Relaxed structures from a DFT study of pyridine adsorbed on amorphous SiO2 with 4.1 F per nm²

They can include metastable forms and reference structures, such as a clean host or a free molecule. Learned potentials proposed many of the starting structures, and made any amorphous part.

A slab (C5F6H11NO54Si29), relaxed in r2SCAN+rVV10 with the first 34 atoms held:
106
Lattice="12.0481 0 0 -0.1842 12.0409 0 0 0 31" pbc="T T F"
H 6.495 8.504 5
H 1.397 2.37 5.221
H 5.891 4.253 5.189
H 11.44 11.547 5.236
O 0.269 11.591 5.618
O 0.771 2.226 5.933
O 8.161 3.645 6.092
H 10.633 4.226 6.212
Si 6.606 3.958 6.436
Si 6.571 8.685 6.449
Si 0.771 0.764 6.654
O 7.192 10.182 6.744
H 2.94 4.14 6.884
Si 9.444 3.98 7.027
O 5.941 2.668 7.147
O 7.549 7.546 7.092
O 5.076 8.57 7.086
O 2.237 0.405 7.21
O 6.488 5.182 7.481
O 9.145 0.083 7.704
O 11.695 0.874 7.784
O 9.067 5.368 7.81
O 3.884 10.753 7.875
O 9.703 2.679 7.951
Si 7.654 6.183 7.968
Si 7.948 10.878 8
Si 3.326 0.06 8.346
Si 10.2 1.178 8.301
Si 4.285 9.267 8.312
O 8.806 9.659 8.647
O 2.967 8.441 8.835
O 6.863 11.426 9.101
O 5.329 9.28 9.562
O 2.308 11.819 9.685
Si 2.987 4.286 8.337
O 2.995 5.884 8.476
O 4.477 1.158 8.66
Si 5.357 2.517 8.66
O 4.359 3.733 8.991
O 1.769 3.596 9.163
O 7.313 6.467 9.52
Si 2.848 7.023 9.578
O 6.546 2.642 9.767
O 10.311 1.054 9.896
Si 9.193 9.498 10.222
O 1.407 6.805 10.298
O 10.677 10.026 10.487
O 11.735 3.174 10.641
O 4.131 7.037 10.585
Si 1.295 3.29 10.691
Si 7.095 11.502 10.707
O 9.064 3.151 10.78
O 9.008 7.984 10.751
Si 4.971 8.4 10.921
Si 10.439 2.26 10.988
Si 7.607 2.468 10.979
Si 7.667 7.098 10.953
Si 2.017 0.3 11.133
O 7.895 0.884 11.101
O 8.162 10.375 11.102
O 2.027 1.929 11.222
O 0.324 11.851 11.314
O 6.407 7.96 11.525
O 1.692 4.573 11.642
Si 1.175 6.112 11.749
O 5.828 11.327 11.712
Si 11.442 10.634 11.775
O 3.997 9.25 11.889
O 7.988 5.941 12.031
O 11.697 6.116 12.343
O 0.304 9.379 12.273
O 2.739 11.605 12.261
O 10.618 1.659 12.436
O 7.06 2.889 12.452
O 1.918 7.167 12.754
O 10.429 11.215 12.893
Si 3.359 10.281 12.965
Si 1.147 8.496 13.332
Si 5.879 11.422 13.347
Si 8.518 5.721 13.52
Si 10.238 0.599 13.67
F 9.14 4.282 13.656
Si 7.337 2.005 13.797
O 6.169 0.884 13.876
O 8.73 1.232 13.924
Si 11.289 6.531 13.868
O 9.691 6.761 13.927
O 2.283 9.491 13.897
F 7.11 10.574 13.853
O 4.543 10.767 13.943
H 9.742 9.611 14.288
O 0.029 7.871 14.35
F 7.352 5.885 14.55
F 11.366 1.127 14.672
F 11.671 5.365 14.852
F 7.141 2.956 15.034
C 9.508 10.065 15.238
N 9.554 11.401 15.278
H 9.128 8.223 16.242
C 9.159 9.3 16.337
H 9.494 1.057 16.421
C 9.255 12.018 16.432
C 8.847 9.937 17.526
C 8.898 11.325 17.572
H 8.566 9.366 18.402
H 8.663 11.869 18.477

A slab (C5F6H11NO54Si29), relaxed in r2SCAN+rVV10 with the first 34 atoms held:
106
Lattice="12.0481 0 0 -0.1842 12.0409 0 0 0 31" pbc="T T F"
H 6.495 8.504 5
H 1.397 2.37 5.221
H 5.891 4.253 5.189
H 11.44 11.547 5.236
O 0.269 11.591 5.618
O 0.771 2.226 5.933
O 8.161 3.645 6.092
H 10.633 4.226 6.212
Si 6.606 3.958 6.436
Si 6.571 8.685 6.449
Si 0.771 0.764 6.654
O 7.192 10.182 6.744
H 2.94 4.14 6.884
Si 9.444 3.98 7.027
O 5.941 2.668 7.147
O 7.549 7.546 7.092
O 5.076 8.57 7.086
O 2.237 0.405 7.21
O 6.488 5.182 7.481
O 9.145 0.083 7.704
O 11.695 0.874 7.784
O 9.067 5.368 7.81
O 3.884 10.753 7.875
O 9.703 2.679 7.951
Si 7.654 6.183 7.968
Si 7.948 10.878 8
Si 3.326 0.06 8.346
Si 10.2 1.178 8.301
Si 4.285 9.267 8.312
O 8.806 9.659 8.647
O 2.967 8.441 8.835
O 6.863 11.426 9.101
O 5.329 9.28 9.562
O 2.308 11.819 9.685
Si 3 4.291 8.324
O 2.951 5.88 8.511
O 4.469 1.167 8.661
Si 5.352 2.522 8.659
O 4.378 3.758 8.984
O 1.797 3.502 9.07
O 7.307 6.457 9.519
Si 2.816 7.033 9.607
O 6.534 2.63 9.78
O 10.352 1.11 9.904
Si 9.183 9.486 10.224
O 1.4 6.815 10.363
O 11.745 3.303 10.533
O 10.66 10.029 10.514
Si 1.319 3.305 10.608
O 4.121 7.047 10.594
O 9.05 3.201 10.742
O 9.004 7.971 10.734
Si 7.107 11.509 10.707
Si 10.467 2.394 10.895
Si 4.969 8.403 10.923
Si 7.617 2.461 10.967
Si 7.663 7.089 10.953
Si 2.002 0.291 11.131
O 7.963 0.885 11.055
O 8.147 10.359 11.099
O 1.951 1.919 11.198
O 0.324 11.807 11.367
O 1.805 4.574 11.5
O 6.405 7.956 11.522
O 5.855 11.383 11.733
Si 1.275 6.083 11.84
Si 11.4 10.618 11.824
O 4.021 9.281 11.893
O 7.989 5.936 12.03
O 2.76 11.637 12.255
O 10.73 1.873 12.393
O 0.187 9.367 12.404
O 7.11 2.837 12.466
O 11.827 5.987 12.489
O 1.986 7.275 12.714
O 10.347 11.295 12.877
Si 3.367 10.306 12.964
Si 1.151 8.504 13.382
Si 5.907 11.409 13.373
Si 10.277 0.754 13.452
Si 8.583 5.734 13.502
F 9.2 4.284 13.6
Si 7.386 1.956 13.809
O 6.208 0.864 13.938
O 8.762 1.11 13.869
O 9.754 6.779 13.86
O 2.271 9.551 13.895
F 7.128 10.545 13.858
O 4.55 10.783 13.948
Si 11.345 6.48 13.972
H 0.731 3.327 14.095
N 2.147 4.824 14.167
H 3.687 6.177 14.321
C 1.746 3.569 14.396
O 0.134 7.793 14.438
C 3.389 5.154 14.527
F 7.426 5.853 14.552
F 11.181 0.912 14.73
C 2.555 2.607 14.98
F 7.282 2.912 15.047
H 2.173 1.607 15.145
C 4.274 4.261 15.118
F 11.496 5.358 15.06
C 3.848 2.96 15.346
H 5.273 4.582 15.384
H 4.512 2.234 15.799

A slab (C5F6H11NO54Si29), relaxed in r2SCAN+rVV10 with the first 34 atoms held:
106
Lattice="12.0481 0 0 -0.1842 12.0409 0 0 0 31" pbc="T T F"
H 6.495 8.504 5
H 1.397 2.37 5.221
H 5.891 4.253 5.189
H 11.44 11.547 5.236
O 0.269 11.591 5.618
O 0.771 2.226 5.933
O 8.161 3.645 6.092
H 10.633 4.226 6.212
Si 6.606 3.958 6.436
Si 6.571 8.685 6.449
Si 0.771 0.764 6.654
O 7.192 10.182 6.744
H 2.94 4.14 6.884
Si 9.444 3.98 7.027
O 5.941 2.668 7.147
O 7.549 7.546 7.092
O 5.076 8.57 7.086
O 2.237 0.405 7.21
O 6.488 5.182 7.481
O 9.145 0.083 7.704
O 11.695 0.874 7.784
O 9.067 5.368 7.81
O 3.884 10.753 7.875
O 9.703 2.679 7.951
Si 7.654 6.183 7.968
Si 7.948 10.878 8
Si 3.326 0.06 8.346
Si 10.2 1.178 8.301
Si 4.285 9.267 8.312
O 8.806 9.659 8.647
O 2.967 8.441 8.835
O 6.863 11.426 9.101
O 5.329 9.28 9.562
O 2.308 11.819 9.685
Si 3.015 4.296 8.33
O 3.002 5.891 8.474
O 4.469 1.166 8.655
Si 5.361 2.516 8.668
O 4.393 3.759 8.978
O 1.809 3.586 9.146
O 7.302 6.444 9.524
Si 2.839 7.026 9.578
O 6.539 2.623 9.794
O 10.346 1.093 9.901
Si 9.173 9.47 10.222
O 1.397 6.807 10.291
O 11.714 3.302 10.52
O 10.655 9.994 10.504
O 4.121 7.045 10.586
O 9.043 3.185 10.73
Si 1.284 3.316 10.657
O 8.996 7.954 10.737
Si 7.1 11.494 10.709
Si 10.454 2.375 10.896
Si 4.967 8.404 10.92
Si 7.618 2.439 10.986
Si 7.657 7.072 10.962
Si 1.978 0.285 11.123
O 7.961 0.862 11.063
O 8.137 10.34 11.099
O 1.879 1.906 11.202
O 0.302 11.786 11.325
H 5.139 4.728 11.427
O 6.395 7.939 11.526
O 1.669 4.579 11.628
Si 1.166 6.121 11.749
O 5.846 11.356 11.73
Si 11.404 10.59 11.801
O 4.003 9.266 11.886
O 7.977 5.927 12.051
O 0.23 9.345 12.346
O 2.714 11.614 12.258
O 10.721 1.838 12.386
N 4.289 3.152 12.441
C 4.688 4.424 12.368
O 11.698 6.126 12.356
O 7.192 2.808 12.506
O 1.922 7.182 12.738
O 10.367 11.25 12.875
Si 3.348 10.292 12.959
H 4.889 6.355 13.288
C 4.542 5.336 13.403
Si 1.137 8.477 13.369
Si 5.901 11.38 13.371
Si 10.303 0.712 13.454
Si 8.549 5.679 13.527
H 3.4 1.723 13.627
C 3.718 2.76 13.581
F 9.219 4.253 13.589
Si 7.426 1.909 13.841
F 7.094 10.471 13.846
O 6.243 0.821 13.949
O 8.793 1.044 13.901
Si 11.298 6.503 13.899
O 9.703 6.73 13.943
O 2.275 9.495 13.888
O 4.526 10.782 13.938
O 0.07 7.814 14.407
C 3.95 4.911 14.584
F 7.393 5.761 14.573
F 11.231 0.865 14.713
C 3.525 3.594 14.675
F 11.687 5.303 14.838
F 7.329 2.859 15.08
H 3.826 5.593 15.417
H 3.056 3.214 15.573

A slab (C5F6H11NO54Si29), relaxed in r2SCAN+rVV10 with the first 34 atoms held:
106
Lattice="12.0481 0 0 -0.1842 12.0409 0 0 0 31" pbc="T T F"
H 6.495 8.504 5
H 1.397 2.37 5.221
H 5.891 4.253 5.189
H 11.44 11.547 5.236
O 0.269 11.591 5.618
O 0.771 2.226 5.933
O 8.161 3.645 6.092
H 10.633 4.226 6.212
Si 6.606 3.958 6.436
Si 6.571 8.685 6.449
Si 0.771 0.764 6.654
O 7.192 10.182 6.744
H 2.94 4.14 6.884
Si 9.444 3.98 7.027
O 5.941 2.668 7.147
O 7.549 7.546 7.092
O 5.076 8.57 7.086
O 2.237 0.405 7.21
O 6.488 5.182 7.481
O 9.145 0.083 7.704
O 11.695 0.874 7.784
O 9.067 5.368 7.81
O 3.884 10.753 7.875
O 9.703 2.679 7.951
Si 7.654 6.183 7.968
Si 7.948 10.878 8
Si 3.326 0.06 8.346
Si 10.2 1.178 8.301
Si 4.285 9.267 8.312
O 8.806 9.659 8.647
O 2.967 8.441 8.835
O 6.863 11.426 9.101
O 5.329 9.28 9.562
O 2.308 11.819 9.685
Si 2.988 4.287 8.337
O 2.996 5.884 8.477
O 4.477 1.158 8.659
Si 5.357 2.517 8.659
O 4.359 3.733 8.99
O 1.769 3.598 9.163
O 7.315 6.465 9.52
Si 2.848 7.024 9.579
O 6.545 2.642 9.767
O 10.311 1.055 9.896
Si 9.193 9.499 10.222
O 1.407 6.804 10.299
O 10.676 10.028 10.491
O 11.734 3.176 10.639
O 4.131 7.037 10.586
Si 1.295 3.29 10.691
O 9.009 7.985 10.749
Si 7.095 11.503 10.707
O 9.064 3.153 10.779
Si 4.971 8.4 10.921
Si 10.439 2.262 10.986
Si 7.606 2.469 10.979
Si 7.668 7.098 10.953
Si 2.017 0.299 11.133
O 7.896 0.885 11.1
O 8.161 10.375 11.102
O 2.025 1.929 11.222
O 0.325 11.848 11.317
O 6.408 7.96 11.524
O 1.691 4.573 11.643
O 5.829 11.328 11.713
Si 1.175 6.112 11.75
Si 11.44 10.634 11.78
O 3.999 9.251 11.89
O 7.992 5.944 12.033
O 11.697 6.117 12.345
O 0.299 9.377 12.279
O 2.742 11.606 12.261
O 10.618 1.66 12.433
O 7.06 2.89 12.452
O 1.918 7.168 12.754
O 10.429 11.217 12.899
Si 3.361 10.282 12.965
Si 1.147 8.496 13.335
Si 5.88 11.422 13.348
Si 8.52 5.723 13.523
Si 10.241 0.604 13.671
F 9.14 4.283 13.658
Si 7.337 2.006 13.797
O 6.17 0.886 13.876
O 8.731 1.235 13.922
Si 11.291 6.53 13.872
O 9.693 6.762 13.933
O 2.285 9.492 13.897
F 7.113 10.578 13.853
O 4.545 10.767 13.943
H 9.741 9.62 14.313
O 0.033 7.869 14.355
F 7.352 5.887 14.551
F 11.372 1.138 14.668
F 11.674 5.363 14.854
F 7.141 2.957 15.034
C 9.513 10.082 15.26
N 9.561 11.418 15.289
H 9.139 8.25 16.285
C 9.456 0.006 16.439
H 9.511 1.086 16.416
C 9.172 9.328 16.37
C 8.87 9.977 17.555
C 8.923 11.365 17.588
H 8.594 9.415 18.439
H 8.698 11.919 18.489
